Relaxed structures: Pm-3m NdB6(111) on P63/mmc Nb4AlC3(0001)

4 cells of NdB6(111) on 13 of Nb4AlC3(0001), with [1-10] along [7-5-20]; the film is strained by −3.1% and −3.1% in the plane and +2.7% along its normal. The learned potential PET-MAD placed the film on the substrate, for up to three pairs of terminations. DFT then relaxed up to 6 Å on each side of the interface, with the rest of the substrate held and the rest of the film rigid, and the same atoms of each slab alone.

The interface (13 Al, 120 B, 39 C, 52 Nb and 20 Nd atoms), relaxed in r2SCAN+rVV10:
244
Lattice="-3.1353 10.8609 0 -7.8382 -8.1457 0 0 0 35.84" pbc="T T F"
Al -7.833 -4.529 6.583
Al -4.698 -4.529 6.583
Al -9.401 -1.813 6.583
Al -6.266 -1.813 6.583
Al -3.13 -1.813 6.583
Al -7.833 0.902 6.583
Al -4.698 0.902 6.583
Al -1.563 0.902 6.583
Al -9.401 3.617 6.583
Al -6.266 3.617 6.583
Al -3.13 3.617 6.583
Al -4.698 6.332 6.583
Al -3.13 9.047 6.583
Nb -6.273 -5.43 8.791
Nb -7.84 -2.714 8.791
Nb -4.705 -2.714 8.791
Nb -9.408 0.001 8.791
Nb -6.273 0.001 8.791
Nb -3.138 0.001 8.791
Nb -0.002 0.001 8.791
Nb -7.84 2.716 8.791
Nb -4.705 2.716 8.791
Nb -1.57 2.716 8.791
Nb -6.273 5.431 8.791
Nb -3.138 5.431 8.791
Nb -4.705 8.147 8.791
C -7.84 -6.336 9.966
C -6.272 -3.621 9.966
C -7.84 -0.905 9.966
C -4.705 -0.905 9.966
C -1.569 -0.905 9.966
C -9.408 1.81 9.966
C -6.272 1.81 9.966
C -3.137 1.81 9.966
C -7.84 4.525 9.966
C -4.705 4.525 9.966
C -1.57 4.525 9.966
C -6.272 7.24 9.966
C -3.137 7.24 9.966
Nb -7.84 -4.525 11.266
Nb -4.705 -4.525 11.266
Nb -9.408 -1.81 11.266
Nb -6.273 -1.81 11.266
Nb -3.138 -1.81 11.266
Nb -7.84 0.906 11.266
Nb -4.705 0.906 11.266
Nb -1.57 0.906 11.266
Nb -9.408 3.621 11.266
Nb -6.273 3.621 11.266
Nb -3.138 3.621 11.266
Nb -4.705 6.336 11.266
Nb -3.138 9.051 11.266
C -6.278 -5.419 12.597
C -7.835 -2.708 12.605
C -4.714 -2.712 12.604
C -9.397 0.001 12.596
C -6.269 -0.005 12.605
C -3.141 -0.009 12.598
C 0 0.001 12.584
C -7.838 2.719 12.59
C -4.707 2.709 12.581
C -1.572 2.718 12.59
C -6.278 5.437 12.58
C -3.129 5.433 12.579
C -4.704 8.144 12.591
Nb -7.849 -6.328 13.935
Nb -1.565 -0.911 13.931
Nb -9.396 1.819 13.933
Nb -6.27 1.823 13.929
Nb -3.123 1.792 13.945
Nb -7.87 4.534 13.943
Nb -4.707 4.53 13.888
Nb -1.575 4.527 13.934
Nb -6.268 7.246 13.931
Nb -3.124 7.266 13.942
Nb -6.271 -3.604 13.963
Nb -7.829 -0.908 13.962
Nb -4.714 -0.905 13.962
C -7.893 -4.547 15.237
C -4.696 -4.505 15.246
C -9.407 -1.83 15.242
C -3.092 -1.844 15.238
C -4.726 0.91 15.249
C -1.583 0.926 15.239
C -7.829 0.965 15.238
C -9.378 3.625 15.241
C -6.281 3.638 15.171
C -3.146 3.609 15.172
C -4.691 6.342 15.172
C -3.147 9.023 15.241
C -6.276 -1.807 15.303
Nb -10.967 2.71 16.242
Nb -4.744 2.785 16.347
Nb -6.206 5.44 16.343
Nb -3.184 5.37 16.346
Nb -6.312 -5.402 16.432
Nb -7.826 -2.767 16.438
Nb -4.67 -2.664 16.44
Nb -9.37 0.008 16.42
Nb -6.33 0.009 16.442
Nb -3.135 -0.04 16.426
Nb -1.626 2.705 16.466
Nb -7.815 2.773 16.465
Nb -4.671 8.104 16.474
B -7.974 -5.16 18.319
B -6.671 -3.925 18.308
B -2.535 -1.56 18.317
B -4.25 -1.055 18.315
B -7.963 -0.382 18.314
B -8.419 1.368 18.312
B -3.955 3.909 18.34
B -5.667 4.19 18.335
B -4.562 5.533 18.336
B -6.389 -5.545 18.708
B -2.988 0.013 18.696
B -9.52 0.166 18.692
Nd -3.983 -4.121 19.232
Nd -0.058 0.045 19.216
Nd -5.437 1.388 19.23
Nd -1.636 5.518 19.231
B -8.08 2.638 19.4
B -1.405 2.614 19.403
B -4.72 8.396 19.405
B -6.524 -2.75 19.466
B -5.35 -1.495 19.469
B -7.022 -1.104 19.467
B -2.606 1.331 19.541
B -3.089 3.042 19.487
B -6.86 3.876 19.48
B -8.58 4.319 19.542
B -4.249 6.721 19.485
B -3.013 7.997 19.538
B -5.565 -2.467 20.933
B -7.257 -2.086 20.929
B -6.079 -0.811 20.933
B -1.621 1.65 20.938
B -3.311 2.067 20.949
B -7.139 2.885 20.911
B -8.8 3.299 20.933
B -2.093 3.295 20.916
B -7.591 4.553 20.95
B -3.296 7.02 20.947
B -4.968 7.458 20.915
B -3.78 8.692 20.933
Nd -7.073 -4.957 21.322
Nd -3.172 -0.875 21.303
Nd -8.657 0.475 21.293
Nd -4.732 4.542 21.301
B -4.687 -3.364 21.996
B -8.472 -2.399 21.994
B -5.747 0.395 21.999
B -0.741 0.733 21.983
B -4.53 1.664 21.996
B -6.224 2.054 21.985
B -10.032 2.994 21.981
B -1.829 4.502 21.986
B -7.331 5.808 22
B -2.339 6.163 21.996
B -6.145 7.085 21.987
B -3.428 9.91 21.985
B -7.619 -7.157 23.416
B -4.915 -4.34 23.422
B -8.715 -3.377 23.423
B -3.717 -3.088 23.422
B -9.2 -1.717 23.422
B -0.995 -0.249 23.416
B -4.787 0.685 23.421
B -6.47 1.094 23.423
B -10.288 2.034 23.414
B -5.279 2.351 23.418
B -2.56 5.172 23.418
B -6.361 6.112 23.417
Nd -6.3 -1.791 23.922
Nd -2.381 2.282 23.922
Nd -7.867 3.639 23.922
Nd -3.948 7.712 23.922
B -7.324 -5.922 24.46
B -6.129 -4.686 24.461
B -7.799 -4.268 24.46
B -3.405 -1.849 24.46
B -2.21 -0.613 24.461
B -8.892 -0.492 24.46
B -3.88 -0.195 24.46
B -7.697 0.744 24.461
B -9.367 1.163 24.46
B -4.973 3.581 24.46
B -3.778 4.817 24.461
B -5.448 5.236 24.46
B -6.369 -5.648 25.902
B -8.043 -5.231 25.901
B -6.846 -3.99 25.9
B -2.45 -1.575 25.902
B -4.124 -1.159 25.901
B -7.937 -0.217 25.902
B -2.927 0.083 25.9
B -9.611 0.199 25.901
B -8.414 1.441 25.9
B -4.018 3.855 25.902
B -5.692 4.272 25.901
B -4.495 5.513 25.9
Nd -3.946 -4.054 26.419
Nd -0.027 0.018 26.419
Nd -5.514 1.376 26.419
Nd -1.595 5.449 26.419
B -6.537 -2.745 26.927
B -5.356 -1.515 26.929
B -7.013 -1.105 26.93
B -2.618 1.328 26.927
B -1.436 2.558 26.929
B -8.105 2.685 26.927
B -3.094 2.968 26.93
B -6.923 3.916 26.929
B -8.58 4.325 26.93
B -4.186 6.758 26.927
B -3.004 7.988 26.929
B -4.661 8.398 26.93
B -5.598 -2.464 28.401
B -7.236 -2.061 28.404
B -6.069 -0.848 28.407
B -1.679 1.608 28.401
B -3.317 2.012 28.404
B -7.166 2.966 28.401
B -2.15 3.225 28.407
B -8.803 3.37 28.404
B -7.636 4.583 28.407
B -3.247 7.039 28.401
B -4.884 7.443 28.404
B -3.717 8.655 28.407
Nd -7.088 -4.958 28.793
Nd -3.169 -0.885 28.793
Nd -8.656 0.472 28.793
Nd -4.737 4.545 28.793
B -4.611 -3.417 29.23
B -8.552 -2.443 29.238
B -5.737 0.485 29.236
B -0.692 0.656 29.23
B -4.633 1.63 29.238
B -6.179 2.014 29.23
B -10.119 2.988 29.238
B -1.818 4.558 29.236
B -7.305 5.916 29.236
B -2.26 6.087 29.23
B -6.2 7.06 29.238
B -3.386 9.989 29.236

The strained slab of Pm-3m NdB6(111) alone (120 B and 20 Nd atoms), relaxed in r2SCAN+rVV10:
140
Lattice="-3.1353 10.8609 0 -7.8382 -8.1457 0 0 0 24" pbc="T T F"
B -6.428 -5.592 6.657
B -7.984 -5.207 6.658
B -6.873 -4.052 6.665
B -2.509 -1.519 6.657
B -4.065 -1.134 6.658
B -7.996 -0.161 6.657
B -2.954 0.021 6.665
B -9.551 0.223 6.658
B -8.441 1.378 6.665
B -4.077 3.912 6.657
B -5.632 4.296 6.658
B -4.521 5.451 6.665
Nd -3.959 -4.04 7.233
Nd -0.04 0.033 7.233
Nd -5.526 1.39 7.233
Nd -1.607 5.463 7.233
B -6.55 -2.747 7.559
B -5.359 -1.506 7.55
B -7.025 -1.094 7.55
B -2.631 1.326 7.559
B -1.44 2.567 7.55
B -8.117 2.684 7.559
B -3.106 2.979 7.55
B -6.926 3.924 7.55
B -8.592 4.337 7.55
B -4.198 6.757 7.559
B -3.007 7.997 7.55
B -4.673 8.41 7.55
B -5.589 -2.471 9.006
B -7.272 -2.054 9.006
B -6.07 -0.808 9.006
B -1.67 1.602 9.006
B -3.353 2.019 9.006
B -7.156 2.959 9.006
B -2.151 3.265 9.006
B -8.839 3.377 9.006
B -7.638 4.622 9.006
B -3.237 7.032 9.006
B -4.92 7.45 9.006
B -3.719 8.695 9.006
Nd -7.094 -4.946 9.5
Nd -3.175 -0.873 9.5
Nd -8.661 0.485 9.5
Nd -4.742 4.558 9.5
B -4.684 -3.344 10.058
B -8.479 -2.404 10.058
B -5.768 0.412 10.056
B -0.765 0.729 10.058
B -4.56 1.669 10.058
B -6.251 2.087 10.058
B -10.047 3.027 10.058
B -1.849 4.485 10.056
B -7.335 5.843 10.056
B -2.332 6.159 10.058
B -6.128 7.1 10.058
B -3.416 9.915 10.056
B -7.639 -7.146 11.484
B -4.921 -4.323 11.482
B -8.723 -3.38 11.481
B -3.72 -3.073 11.484
B -9.207 -1.715 11.484
B -1.002 -0.25 11.482
B -4.804 0.693 11.481
B -6.489 1.108 11.482
B -10.291 2.051 11.481
B -5.287 2.358 11.484
B -2.569 5.181 11.482
B -6.372 6.123 11.481
Nd -6.31 -1.783 11.983
Nd -2.391 2.29 11.983
Nd -7.878 3.647 11.983
Nd -3.958 7.72 11.983
B -7.334 -5.914 12.521
B -6.139 -4.678 12.523
B -7.809 -4.259 12.521
B -3.415 -1.841 12.521
B -2.22 -0.605 12.523
B -8.902 -0.483 12.521
B -3.89 -0.187 12.521
B -7.707 0.753 12.523
B -9.377 1.171 12.521
B -4.983 3.589 12.521
B -3.788 4.825 12.523
B -5.458 5.244 12.521
B -6.379 -5.64 13.964
B -8.053 -5.223 13.963
B -6.856 -3.982 13.961
B -2.46 -1.567 13.964
B -4.134 -1.15 13.963
B -7.947 -0.209 13.964
B -2.937 0.091 13.961
B -9.621 0.207 13.963
B -8.424 1.449 13.961
B -4.028 3.864 13.964
B -5.702 4.28 13.963
B -4.505 5.522 13.961
Nd -3.956 -4.046 14.481
Nd -0.037 0.027 14.481
Nd -5.524 1.384 14.481
Nd -1.605 5.457 14.481
B -6.547 -2.737 14.988
B -5.366 -1.507 14.99
B -7.023 -1.097 14.992
B -2.628 1.336 14.988
B -1.447 2.566 14.99
B -8.115 2.693 14.988
B -3.104 2.976 14.992
B -6.933 3.924 14.99
B -8.591 4.334 14.992
B -4.196 6.766 14.988
B -3.014 7.997 14.99
B -4.671 8.406 14.992
B -5.608 -2.456 16.462
B -7.246 -2.052 16.465
B -6.079 -0.84 16.468
B -1.689 1.617 16.462
B -3.327 2.02 16.465
B -7.176 2.974 16.462
B -2.16 3.233 16.468
B -8.813 3.378 16.465
B -7.646 4.591 16.468
B -3.257 7.047 16.462
B -4.894 7.451 16.465
B -3.727 8.664 16.468
Nd -7.098 -4.95 16.854
Nd -3.179 -0.877 16.854
Nd -8.666 0.481 16.854
Nd -4.747 4.553 16.854
B -4.621 -3.408 17.292
B -8.562 -2.435 17.3
B -5.747 0.493 17.297
B -0.702 0.665 17.292
B -4.643 1.638 17.3
B -6.189 2.022 17.292
B -10.129 2.996 17.3
B -1.828 4.566 17.297
B -7.315 5.924 17.297
B -2.27 6.095 17.292
B -6.21 7.069 17.3
B -3.396 9.997 17.297

The interface (13 Al, 120 B, 39 C, 52 Nb and 20 Nd atoms), relaxed in r2SCAN+rVV10:
244
Lattice="-3.1353 10.8609 0 -7.8382 -8.1457 0 0 0 35.84" pbc="T T F"
Nb -6.269 -5.432 6.657
Nb -7.836 -2.716 6.657
Nb -4.701 -2.716 6.657
Nb -9.404 -0.001 6.657
Nb -6.269 -0.001 6.657
Nb -3.133 -0.001 6.657
Nb -10.972 2.714 6.657
Nb -7.836 2.714 6.657
Nb -4.701 2.714 6.657
Nb -1.566 2.714 6.657
Nb -6.269 5.429 6.657
Nb -3.133 5.429 6.657
Nb -4.701 8.145 6.657
C -7.837 -4.527 7.765
C -4.702 -4.527 7.765
C -9.405 -1.812 7.765
C -6.27 -1.812 7.765
C -3.134 -1.812 7.765
C -7.837 0.903 7.765
C -4.702 0.903 7.765
C -1.567 0.903 7.765
C -9.405 3.619 7.765
C -6.27 3.619 7.765
C -3.134 3.619 7.765
C -4.702 6.334 7.765
C -3.135 9.049 7.765
Nb -7.837 -6.335 9.14
Nb -6.269 -3.62 9.14
Nb -7.837 -0.904 9.14
Nb -4.701 -0.904 9.14
Nb -1.566 -0.904 9.14
Nb -9.404 1.811 9.14
Nb -6.269 1.811 9.14
Nb -3.134 1.811 9.14
Nb -7.837 4.526 9.14
Nb -4.701 4.526 9.14
Nb -1.566 4.526 9.14
Nb -6.269 7.241 9.14
Nb -3.134 7.241 9.14
C -6.27 -5.433 10.436
C -7.837 -2.718 10.436
C -4.702 -2.718 10.436
C -9.405 -0.002 10.436
C -6.27 -0.002 10.436
C -3.134 -0.002 10.436
C -7.837 2.713 10.436
C -4.702 2.713 10.436
C -1.567 2.713 10.436
C -6.27 5.428 10.436
C -3.134 5.428 10.436
C -4.702 8.143 10.436
C -3.134 10.858 10.436
Nb -7.839 -4.528 11.759
Nb -4.706 -4.524 11.767
Nb -9.409 -1.806 11.76
Nb -6.269 -1.799 11.777
Nb -3.15 -1.804 11.785
Nb -7.82 0.908 11.79
Nb -4.697 0.903 11.805
Nb -1.571 0.894 11.777
Nb -9.396 3.619 11.771
Nb -6.266 3.61 11.779
Nb -3.141 3.601 11.775
Nb -4.702 6.333 11.756
Nb -3.133 9.051 11.765
C -1.581 4.514 13.038
C -6.283 7.248 13.043
C -3.126 7.239 13.042
C -7.821 -6.336 13.055
C -6.28 -3.616 13.054
C -7.833 -0.884 13.071
C -4.706 -0.9 13.121
C -1.565 -0.906 13.072
C -9.381 1.814 13.052
C -6.266 1.818 13.116
C -3.131 1.78 13.104
C -7.852 4.526 13.07
C -4.699 4.515 13.063
Nb -7.865 -2.706 14.217
Nb -9.413 0.005 14.244
Nb -1.551 2.705 14.244
Nb -6.267 5.445 14.23
Nb -3.13 5.428 14.243
Nb -4.697 8.12 14.213
Nb -6.28 -5.397 14.283
Nb -4.71 -2.741 14.268
Nb -6.255 -0.01 14.299
Nb -3.094 -0.028 14.335
Nb -10.932 2.713 14.255
Nb -7.841 2.748 14.291
Nb -4.696 2.715 14.297
Al -9.426 -1.665 16.445
Al -4.602 6.209 16.423
Al -4.619 -4.721 16.466
Al -7.862 -4.249 16.483
Al -3.154 -2.398 16.506
Al -6.493 -1.829 16.483
Al -1.462 1.009 16.51
Al -8.896 1.433 16.535
Al -2.751 3.702 16.476
Al -6.187 3.756 16.54
Al -9.726 3.912 16.518
Al -3.648 9.198 16.452
Al -4.782 1.009 16.561
B -7.661 -2.639 18.34
B -7.911 -7.601 18.352
B -9.036 -3.869 18.373
B -3.851 -3.592 18.389
B -10.53 1.539 18.362
B -9.347 2.777 18.411
B -6.572 5.552 18.381
B -5.337 6.795 18.403
B -9.317 -2.194 18.517
B -5.47 1.847 18.62
B -5.013 0.266 18.653
B -3.857 1.446 18.652
Nd -2.446 -0.956 19.174
Nd -7.797 0.191 19.221
Nd -4.03 4.299 19.193
Nd -6.344 -5.193 19.252
B -4.786 -2.746 19.507
B -6.487 -2.364 19.512
B -5.306 -1.087 19.523
B -6.461 2.749 19.541
B -8.144 3.134 19.53
B -1.376 3.073 19.541
B -6.948 4.414 19.544
B -2.449 6.818 19.535
B -4.158 7.222 19.508
B -2.95 8.485 19.506
B -0.882 1.394 19.551
B -2.567 1.814 19.575
B -8.497 -5.766 21
B -5.752 -3.007 20.981
B -4.569 -1.756 20.97
B -6.259 -1.358 20.977
B -10.089 -0.343 20.982
B -1.844 1.127 21.01
B -7.401 2.461 20.994
B -2.333 2.79 21.002
B -6.197 3.716 20.979
B -7.884 4.108 20.998
B -3.435 6.542 20.968
B -3.924 8.205 20.957
Nd -8.693 -2.885 21.213
Nd -6.317 6.6 21.243
Nd -10.266 2.502 21.303
Nd -4.774 1.171 21.379
B -7.294 -5.432 22.049
B -6.08 -4.205 22.044
B -3.372 -1.371 22.022
B -7.178 -0.457 22.017
B -2.167 -0.113 22.039
B -8.869 -0.022 22.03
B -7.661 1.222 22.028
B -3.269 3.652 22.029
B -4.961 4.064 22.021
B -3.749 5.319 22.027
B -4.827 9.075 22.021
B -8.759 4.993 22.05
B -6.58 -6.133 23.474
B -5.374 -4.896 23.471
B -7.048 -4.467 23.471
B -2.651 -2.07 23.453
B -1.453 -0.819 23.459
B -8.139 -0.718 23.456
B -3.138 -0.405 23.458
B -6.941 0.531 23.457
B -8.621 0.946 23.46
B -4.231 3.369 23.456
B -3.029 4.624 23.455
B -4.71 5.033 23.456
Nd -5.551 -2 23.962
Nd -1.632 2.073 23.962
Nd -7.118 3.43 23.962
Nd -3.199 7.503 23.962
B -7.972 -3.595 24.5
B -8.445 -1.942 24.501
B -4.053 0.478 24.5
B -5.723 0.893 24.5
B -9.54 1.835 24.5
B -4.526 2.13 24.501
B -10.013 3.488 24.501
B -1.804 4.966 24.5
B -5.621 5.908 24.5
B -7.291 6.324 24.5
B -6.094 7.561 24.501
B -3.372 10.397 24.5
B -7.839 -7.645 25.94
B -8.93 -3.873 25.941
B -3.92 -3.573 25.94
B -7.732 -2.631 25.942
B -9.406 -2.215 25.94
B -5.011 0.2 25.941
B -3.813 1.442 25.942
B -10.497 1.558 25.941
B -5.487 1.858 25.94
B -9.3 2.8 25.942
B -6.578 5.631 25.941
B -5.381 6.872 25.942
Nd -6.333 -5.167 26.459
Nd -2.414 -1.094 26.459
Nd -7.901 0.264 26.459
Nd -3.982 4.337 26.459
B -4.843 -2.683 26.966
B -6.501 -2.275 26.971
B -5.318 -1.044 26.969
B -0.924 1.39 26.966
B -2.582 1.798 26.971
B -6.411 2.748 26.966
B -1.399 3.029 26.969
B -8.069 3.156 26.971
B -6.885 4.386 26.969
B -2.491 6.821 26.966
B -4.15 7.229 26.971
B -2.966 8.459 26.969
B -5.785 -2.945 28.444
B -4.617 -1.729 28.441
B -6.252 -1.328 28.447
B -1.866 1.127 28.444
B -0.698 2.344 28.441
B -7.353 2.485 28.444
B -2.333 2.745 28.447
B -6.184 3.701 28.441
B -7.82 4.102 28.447
B -3.434 6.558 28.444
B -2.265 7.774 28.441
B -3.901 8.175 28.447
Nd -8.689 -2.909 28.833
Nd -4.77 1.164 28.833
Nd -10.256 2.522 28.833
Nd -6.337 6.595 28.833
B -5.673 -5.805 29.276
B -7.218 -5.423 29.27
B -6.112 -4.276 29.278
B -1.754 -1.732 29.276
B -3.299 -1.35 29.27
B -7.241 -0.375 29.276
B -2.193 -0.203 29.278
B -8.785 0.007 29.27
B -7.68 1.154 29.278
B -3.322 3.698 29.276
B -4.866 4.08 29.27
B -3.761 5.227 29.278
